Relaxed crystal structures

Zr4AsTe5 (C2/m), relaxed in r2SCAN+rVV10:
{"group": "C2/m", "cell": {"a": 20.823, "b": 3.94, "c": 13.384, "beta": 90.95}, "sites": [["Zr", "2a", 0, 0, 0], ["Zr", "4i", 0.3331, 0, 0.0037], ["Zr", "2c", 0, 0, 0.5], ["Zr", "4i", 0.3282, 0, 0.4992], ["Zr", "4i", 0.9938, 0, 0.2372], ["As", "4i", 0.4437, 0, 0.1201], ["Te", "4i", 0.1147, 0, 0.1334], ["Te", "4i", 0.7786, 0, 0.1328], ["Te", "4i", 0.884, 0, 0.3658], ["Te", "4i", 0.5594, 0, 0.3669], ["Te", "4i", 0.22, 0, 0.3644]]}

RbZr5Te8 (C2/m), relaxed in r2SCAN+rVV10:
{"group": "C2/m", "cell": {"a": 21.165, "b": 4.005, "c": 10.159, "beta": 104.72}, "sites": [["Rb", "2a", 0, 0, 0], ["Zr", "2d", 0, 0.5, 0.5], ["Zr", "4i", 0.1527, 0, 0.5042], ["Zr", "4i", 0.2082, 0, 0.8473], ["Te", "4i", 0.0713, 0, 0.6869], ["Te", "4i", 0.255, 0, 0.3364], ["Te", "4i", 0.3419, 0, 0.9978], ["Te", "4i", 0.4139, 0, 0.6864]]}
